Relaxed surfaces of ZrNi5B2 (Immm)

Miller indices refer to the conventional cell with roughly a = 3.4 Å, b = 6.2 Å, c = 8.2 Å. A slab's termination, or an adsorbate's site, needn't be the most stable one. Unless it was free, the lattice is the bulk crystal's, which may come from another functional.

A (103) slab with H added as an adsorbate (B8HNi20Zr4), relaxed in RPBE with the first 16 atoms held:
33
Lattice="6.1959 0 0 -3.0979 6.5956 0 0 0 22.5061" pbc="T T F"
B 3.098 1.538 6.439
Ni 1.917 3.213 6.719
Ni 4.279 3.213 6.719
Ni 3.098 5.382 6.74
Ni 1.269 0.921 6.897
Ni 4.927 0.921 6.897
Zr 0 5.37 6.966
B 0 2.704 7.24
B 3.098 4.139 8.283
Ni -1.89 5.97 8.842
Ni 1.89 5.97 8.842
Ni 0 1.516 8.911
Zr 3.098 1.464 9.038
Ni -1.198 3.641 8.991
Ni 1.198 3.641 8.991
B 0 5.446 9.501
B 0 0.248 10.507
Ni 1.201 2.058 11.045
Ni 4.995 2.058 11.045
Zr 3.098 4.231 10.959
Ni 0 4.177 11.086
Ni -1.205 6.321 11.157
Ni 1.205 6.321 11.157
B 3.098 1.531 11.698
B 0 2.983 12.776
Zr 0 0.306 13.037
Ni -1.268 4.761 13.085
Ni 1.268 4.761 13.085
Ni 3.098 0.306 13.269
Ni 1.918 2.48 13.346
Ni 4.278 2.48 13.346
B 3.098 4.206 13.553
H 3.098 1.605 14.321

A (103) slab with H added as an adsorbate (B8HNi20Zr4), relaxed in RPBE with the first 16 atoms held:
33
Lattice="6.1959 0 0 -3.0979 6.5956 0 0 0 22.5061" pbc="T T F"
B 3.098 1.538 6.439
Ni 1.917 3.213 6.719
Ni 4.279 3.213 6.719
Ni 3.098 5.382 6.74
Ni 1.269 0.921 6.897
Ni 4.927 0.921 6.897
Zr 0 5.37 6.966
B 0 2.704 7.24
B 3.098 4.139 8.283
Ni -1.89 5.97 8.842
Ni 1.89 5.97 8.842
Ni 0 1.516 8.911
Zr 3.098 1.464 9.038
Ni -1.198 3.641 8.991
Ni 1.198 3.641 8.991
B 0 5.446 9.501
B 0.008 0.247 10.507
Ni 1.181 2.046 11.019
Ni 4.976 2.062 11.029
Zr 3.105 4.224 10.974
Ni 0.004 4.177 11.088
Ni -1.191 6.327 11.169
Ni 1.219 6.313 11.153
B 3.085 1.538 11.712
B 0.002 2.986 12.765
Zr -0.022 0.322 13.052
Ni -1.268 4.756 13.089
Ni 1.279 4.751 13.092
Ni 3.119 0.288 13.275
Ni 1.923 2.471 13.269
Ni 4.301 2.474 13.376
B 3.103 4.163 13.565
H 4.274 1.038 14.233

A (103) slab with H added as an adsorbate (B8HNi20Zr4), relaxed in RPBE with the first 16 atoms held:
33
Lattice="6.1959 0 0 -3.0979 6.5956 0 0 0 22.5061" pbc="T T F"
B 3.098 1.538 6.439
Ni 1.917 3.213 6.719
Ni 4.279 3.213 6.719
Ni 3.098 5.382 6.74
Ni 1.269 0.921 6.897
Ni 4.927 0.921 6.897
Zr 0 5.37 6.966
B 0 2.704 7.24
B 3.098 4.139 8.283
Ni -1.89 5.97 8.842
Ni 1.89 5.97 8.842
Ni 0 1.516 8.911
Zr 3.098 1.464 9.038
Ni -1.198 3.641 8.991
Ni 1.198 3.641 8.991
B 0 5.446 9.501
B 0.006 0.246 10.505
Ni 4.997 2.044 10.984
Ni 1.193 2.055 11.021
Zr 3.096 4.226 10.97
Ni -0.036 4.183 11.115
Ni -1.199 6.323 11.153
Ni 1.207 6.318 11.166
B 3.101 1.552 11.717
B 0.036 3.007 12.772
Zr 0.019 0.327 13.047
Ni 1.301 4.787 13.095
Ni 4.305 2.509 13.234
Ni -1.237 4.808 13.207
Ni 3.128 0.33 13.288
Ni 1.94 2.501 13.285
B 3.112 4.158 13.562
H -1.231 6.189 14.149

A (103) slab with O added as an adsorbate (B8Ni20OZr4), relaxed in RPBE with the first 16 atoms held:
33
Lattice="6.1959 0 0 -3.0979 6.5956 0 0 0 22.5061" pbc="T T F"
B 3.098 1.538 6.439
Ni 1.917 3.213 6.719
Ni 4.279 3.213 6.719
Ni 3.098 5.382 6.74
Ni 1.269 0.921 6.897
Ni 4.927 0.921 6.897
Zr 0 5.37 6.966
B 0 2.704 7.24
B 3.098 4.139 8.283
Ni -1.89 5.97 8.842
Ni 1.89 5.97 8.842
Ni 0 1.516 8.911
Zr 3.098 1.464 9.038
Ni -1.198 3.641 8.991
Ni 1.198 3.641 8.991
B 0 5.446 9.501
B -0.005 0.251 10.522
Ni 1.208 2.034 11.002
Ni 5.006 2.064 11.017
Zr 3.08 4.218 10.992
Ni 0.078 4.179 11.077
Ni -1.221 6.302 11.157
Ni 1.209 6.337 11.18
B 3.103 1.565 11.723
B -0.029 2.974 12.732
Ni -1.253 4.719 13.005
Zr -0.04 0.31 13.129
Ni 1.173 4.76 13.143
Ni 2.995 0.319 13.248
Ni 1.873 2.475 13.281
Ni 4.24 2.468 13.289
B 3.131 4.187 13.804
O 2.64 5.263 14.512

A (103) slab with O added as an adsorbate (B8Ni20OZr4), relaxed in RPBE with the first 16 atoms held:
33
Lattice="6.1959 0 0 -3.0979 6.5956 0 0 0 22.5061" pbc="T T F"
B 3.098 1.538 6.439
Ni 1.917 3.213 6.719
Ni 4.279 3.213 6.719
Ni 3.098 5.382 6.74
Ni 1.269 0.921 6.897
Ni 4.927 0.921 6.897
Zr 0 5.37 6.966
B 0 2.704 7.24
B 3.098 4.139 8.283
Ni -1.89 5.97 8.842
Ni 1.89 5.97 8.842
Ni 0 1.516 8.911
Zr 3.098 1.464 9.038
Ni -1.198 3.641 8.991
Ni 1.198 3.641 8.991
B 0 5.446 9.501
B 0 0.246 10.519
Ni 1.2 2.044 11.003
Ni 4.996 2.044 11.003
Zr 3.098 4.21 10.978
Ni 0 4.175 11.082
Ni -1.218 6.313 11.173
Ni 1.218 6.313 11.173
B 3.098 1.55 11.716
B 0 2.973 12.744
Zr 0 0.322 13.125
Ni -1.221 4.729 13.073
Ni 1.221 4.729 13.073
Ni 3.098 0.307 13.245
Ni 1.913 2.457 13.279
Ni 4.283 2.457 13.279
B 3.098 4.119 13.811
O 3.098 5.285 14.53
